Relaxed surfaces of RuPb14KO16 (P4mm)

Miller indices refer to the conventional cell with roughly a = 8.0 Å, c = 9.9 Å. A slab's termination, or an adsorbate's site, needn't be the most stable one. Unless it was free, the lattice is the bulk crystal's, which may come from another functional.

A (001) slab (2 K, 32 O, 28 Pb and 2 Ru atoms, net moment 6 μB), relaxed in r2SCAN+rVV10 with the first 32 atoms held:
64
Lattice="8.0403 0 0 0 8.0403 0 0 0 32.4577" pbc="T T F"
Pb 1.974 1.974 12.552
Pb 6.066 1.974 12.552
Pb 1.974 6.066 12.552
Pb 6.066 6.066 12.552
O 2.001 0 13.737
O 6.04 0 13.737
O 0 2.001 13.737
O 4.02 2.01 13.705
O 2.01 4.02 13.705
O 6.03 4.02 13.705
O 0 6.04 13.737
O 4.02 6.03 13.705
Pb 0 0 14.934
Pb 4.02 0 14.89
Pb 0 4.02 14.89
Pb 4.02 4.02 14.853
Pb 2.065 2.065 17.523
Pb 5.975 2.065 17.523
Pb 2.065 5.975 17.523
Pb 5.975 5.975 17.523
O 4.02 1.842 18.597
O 1.842 4.02 18.597
O 6.198 4.02 18.597
O 4.02 6.198 18.597
O 1.911 0 18.795
O 6.129 0 18.795
O 0 1.911 18.795
O 0 6.129 18.795
Ru 0 0 19.082
Pb 4.02 0 19.866
Pb 0 4.02 19.866
K 4.02 4.02 20.057
Pb 2.057 2.057 7.751
Pb 5.983 2.057 7.751
Pb 2.057 5.983 7.751
Pb 5.983 5.983 7.751
O 4.02 1.835 8.822
O 1.835 4.02 8.822
O 6.205 4.02 8.822
O 4.02 6.205 8.822
O 1.91 0 9.034
O 6.13 0 9.034
O 0 1.91 9.034
O 0 6.13 9.034
Ru 0 0 9.316
Pb 4.02 0 10.102
Pb 0 4.02 10.102
K 4.02 4.02 10.278
Pb 1.973 1.973 22.313
Pb 6.067 1.973 22.313
Pb 1.973 6.067 22.313
Pb 6.067 6.067 22.313
O 1.992 0 23.511
O 6.048 0 23.511
O 0 1.992 23.511
O 4.02 1.999 23.46
O 1.999 4.02 23.46
O 6.041 4.02 23.46
O 0 6.048 23.511
O 4.02 6.041 23.46
Pb 4.02 4.02 24.626
Pb 0 0 24.703
Pb 4.02 0 24.655
Pb 0 4.02 24.655

A (001) slab (2 K, 32 O, 28 Pb and 2 Ru atoms, net moment 6 μB), relaxed in r2SCAN+rVV10 with the first 32 atoms held:
64
Lattice="8.0403 0 0 0 8.0403 0 0 0 32.8078" pbc="T T F"
Pb 2.065 2.065 12.751
Pb 5.975 2.065 12.751
Pb 2.065 5.975 12.751
Pb 5.975 5.975 12.751
O 4.02 1.842 13.825
O 1.842 4.02 13.825
O 6.198 4.02 13.825
O 4.02 6.198 13.825
O 1.911 0 14.023
O 6.129 0 14.023
O 0 1.911 14.023
O 0 6.129 14.023
Ru 0 0 14.31
Pb 4.02 0 15.094
Pb 0 4.02 15.094
K 4.02 4.02 15.285
Pb 1.974 1.974 17.523
Pb 6.066 1.974 17.523
Pb 1.974 6.066 17.523
Pb 6.066 6.066 17.523
O 2.001 0 18.709
O 6.04 0 18.709
O 0 2.001 18.709
O 4.02 2.01 18.677
O 2.01 4.02 18.677
O 6.03 4.02 18.677
O 0 6.04 18.709
O 4.02 6.03 18.677
Pb 4.02 4.02 19.825
Pb 0 0 19.906
Pb 4.02 0 19.861
Pb 0 4.02 19.861
Pb 2.01 2.01 7.742
Pb 6.03 2.01 7.742
Pb 2.01 6.03 7.742
Pb 6.03 6.03 7.742
O 2.017 0 8.908
O 6.024 0 8.908
O 0 2.017 8.908
O 4.02 2.018 8.921
O 2.018 4.02 8.921
O 6.022 4.02 8.921
O 0 6.024 8.908
O 4.02 6.022 8.921
Pb 0 0 10.091
Pb 4.02 0 10.091
Pb 0 4.02 10.091
Pb 4.02 4.02 10.079
Pb 2.075 2.075 22.523
Pb 5.965 2.075 22.523
Pb 2.075 5.965 22.523
Pb 5.965 5.965 22.523
O 4.02 1.85 23.626
O 1.85 4.02 23.626
O 6.191 4.02 23.626
O 4.02 6.191 23.626
O 1.92 0 23.776
O 6.12 0 23.776
O 0 1.92 23.776
O 0 6.12 23.776
Ru 0 0 24.014
Pb 4.02 0 24.877
Pb 0 4.02 24.877
K 4.02 4.02 25.089

A (103) slab (4 K, 64 O, 56 Pb and 4 Ru atoms, net moment 12 μB), relaxed in r2SCAN+rVV10 with the first 49 atoms held:
128
Lattice="8.0403 0 0 0 26.0143 0 0 0 27.6251" pbc="T T F"
O 0 18.526 11.9
O 4.02 18.505 11.874
O 4.02 5.35 11.956
O 0 5.488 12.113
Pb 4.02 20.813 12.219
Pb 0 7.845 12.317
Pb 1.974 14.313 12.324
Pb 6.066 14.313 12.324
Pb 0 20.83 12.261
Pb 2.065 1.325 12.423
Pb 5.975 1.325 12.423
K 4.02 7.916 12.493
O 2.01 16.642 12.627
O 6.03 16.642 12.627
O 1.911 3.716 12.829
O 6.129 3.716 12.829
Ru 0 3.824 13.095
O 4.02 1.934 13.336
O 0 14.781 13.413
O 4.02 14.778 13.38
O 0 1.944 13.545
Pb 0 17.085 13.725
Pb 4.02 17.072 13.691
Pb 4.02 4.117 13.822
Pb 1.974 10.652 13.803
Pb 6.066 10.652 13.803
Pb 2.065 23.714 13.888
Pb 5.975 23.714 13.888
O 2.001 12.926 14.162
O 6.04 12.926 14.162
O 1.842 25.929 14.151
O 6.198 25.929 14.151
O 0 11.071 14.912
O 4.02 11.05 14.886
O 4.02 23.91 14.967
O 0 24.047 15.124
Pb 4.02 13.358 15.231
Pb 0 0.39 15.328
Pb 1.974 6.858 15.335
Pb 6.066 6.858 15.335
Pb 0 13.375 15.272
Pb 2.065 19.885 15.435
Pb 5.975 19.885 15.435
K 4.02 0.461 15.505
O 2.01 9.187 15.638
O 6.03 9.187 15.638
O 1.911 22.275 15.84
O 6.129 22.275 15.84
Ru 0 22.383 16.107
Pb 2.013 25.404 7.802
Pb 6.028 25.404 7.802
Pb 2.005 12.682 7.904
Pb 6.036 12.682 7.904
O 1.72 14.81 8.091
O 6.32 14.81 8.091
O 2.021 1.596 8.18
O 6.02 1.596 8.18
K 4.02 15.606 8.695
O 4.02 12.88 8.943
O 0 25.816 8.937
O 4.02 25.814 8.961
Pb 0 2.015 9.16
Pb 4.02 2.012 9.17
Pb 0 15.252 9.276
Pb 1.997 21.748 9.294
Pb 6.043 21.748 9.294
Pb 2.076 8.857 9.432
Pb 5.964 8.857 9.432
O 0 12.988 9.39
O 2.017 24.012 9.716
O 6.023 24.012 9.716
O 1.904 11.16 9.952
O 6.136 11.16 9.952
Ru 0 11.286 10.237
O 4.02 9.44 10.384
O 0 22.184 10.391
O 4.02 22.171 10.37
O 0 9.374 10.58
Pb 4.02 11.66 10.814
Pb 1.986 18.086 10.802
Pb 6.054 18.086 10.802
Pb 0 24.447 10.786
Pb 4.02 24.426 10.773
Pb 2.061 5.181 10.861
Pb 5.979 5.181 10.861
O 1.846 7.37 11.153
O 6.195 7.37 11.153
O 2.005 20.378 11.167
O 6.036 20.378 11.167
O 0 7.328 16.429
O 4.02 7.323 16.401
O 4.02 20.481 16.355
O 0 20.504 16.596
Pb 1.952 3.282 16.749
Pb 6.088 3.282 16.749
Pb 0 9.619 16.725
Pb 4.02 9.606 16.711
Pb 4.02 22.683 16.841
Pb 2.087 16.312 16.872
Pb 5.954 16.312 16.872
O 1.999 5.521 17.202
O 6.041 5.521 17.202
O 1.848 18.489 17.208
O 6.193 18.489 17.208
O 4.02 3.63 17.812
O 0 3.719 17.881
O 4.02 16.468 18.03
O 0 16.54 18.111
Pb 4.02 5.919 18.26
Pb 0 5.965 18.306
Pb 0 18.97 18.364
Pb 1.898 25.622 18.407
Pb 6.142 25.622 18.407
Pb 2.069 12.516 18.497
Pb 5.972 12.516 18.497
O 1.941 1.822 18.578
O 6.099 1.822 18.578
K 4.02 19.066 18.555
O 1.938 14.74 18.796
O 6.102 14.74 18.796
Ru 0 14.837 19.025
O 4.02 0.044 19.154
O 0 0.027 19.545
O 4.02 12.989 19.459
O 0 12.975 19.569
Pb 4.02 2.224 19.663
Pb 0 2.291 19.774
Pb 4.02 15.219 19.893

A (102) slab (3 K, 48 O, 42 Pb and 3 Ru atoms, net moment 9 μB), relaxed in r2SCAN+rVV10 with the first 32 atoms held:
96
Lattice="8.0403 0 0 0 18.802 0 0 0 27.1526" pbc="T T F"
O 2.01 17.868 11.946
O 6.03 17.868 11.946
O 1.842 8.477 11.964
O 6.198 8.477 11.964
Pb 1.974 15.521 12.02
Pb 6.066 15.521 12.02
Pb 2.065 6.249 12.058
Pb 5.975 6.249 12.058
Pb 4.02 18.463 12.928
Pb 0 9.135 13.049
O 4.02 16.149 12.988
O 0 16.157 13.02
Pb 0 18.482 12.959
O 4.02 6.615 13.092
O 0 6.776 13.226
K 4.02 9.234 13.212
Pb 1.974 12.143 14.066
Pb 6.066 12.143 14.066
O 2.001 14.446 14.057
O 6.04 14.446 14.057
Pb 2.065 2.717 14.198
Pb 5.975 2.717 14.198
O 1.911 5.142 14.216
O 6.129 5.142 14.216
Ru 0 5.291 14.462
O 4.02 3.463 15.002
Pb 4.02 15.043 15.042
Pb 4.02 5.697 15.132
O 0 12.735 15.094
O 4.02 12.71 15.071
Pb 0 15.067 15.081
O 0 3.507 15.206
O 1.718 15.323 7.75
O 6.322 15.323 7.75
Pb 2.007 3.568 7.884
Pb 6.033 3.568 7.884
O 2.026 5.815 7.925
O 6.014 5.815 7.925
Pb 2.004 13.197 7.913
Pb 6.036 13.197 7.913
K 4.02 16.217 8.182
Pb 0 6.382 8.821
Pb 4.02 6.355 8.839
O 0 4.167 8.946
O 4.02 13.563 8.908
Pb 0 15.956 8.85
O 4.02 4.144 8.951
O 0 13.737 9.327
Pb 1.997 0.187 9.915
Pb 6.044 0.187 9.915
O 2.009 2.489 9.982
O 6.032 2.489 9.982
Pb 2.077 9.683 10.035
Pb 5.963 9.683 10.035
O 1.904 12.036 10.189
O 6.136 12.036 10.189
Ru 0 12.204 10.449
O 0 0.752 10.922
O 4.02 0.758 10.948
O 4.02 10.4 10.886
Pb 0 3.078 10.978
Pb 4.02 3.066 10.978
Pb 4.02 12.671 10.951
O 0 10.372 11.1
Pb 1.969 8.722 16.093
Pb 6.071 8.722 16.093
O 2 11.03 16.141
O 6.04 11.03 16.141
O 1.852 1.602 16.153
O 6.189 1.602 16.153
Pb 2.094 18.201 16.169
Pb 5.946 18.201 16.169
O 0 9.314 17.126
O 4.02 9.299 17.079
Pb 0 11.617 17.137
Pb 4.02 11.595 17.115
Pb 0 2.229 17.235
O 4.02 18.542 17.291
O 0 18.622 17.346
K 4.02 2.386 17.421
Pb 1.964 5.445 18.147
Pb 6.076 5.445 18.147
O 1.989 7.638 18.12
O 6.051 7.638 18.12
O 1.938 16.972 18.334
O 6.102 16.972 18.334
Pb 2.07 14.732 18.425
Pb 5.971 14.732 18.425
Ru 0 17.103 18.543
O 4.02 5.931 19.05
O 0 5.972 19.13
Pb 0 8.223 19.207
Pb 4.02 8.183 19.161
O 4.02 15.36 19.29
Pb 4.02 17.633 19.341
O 0 15.366 19.402
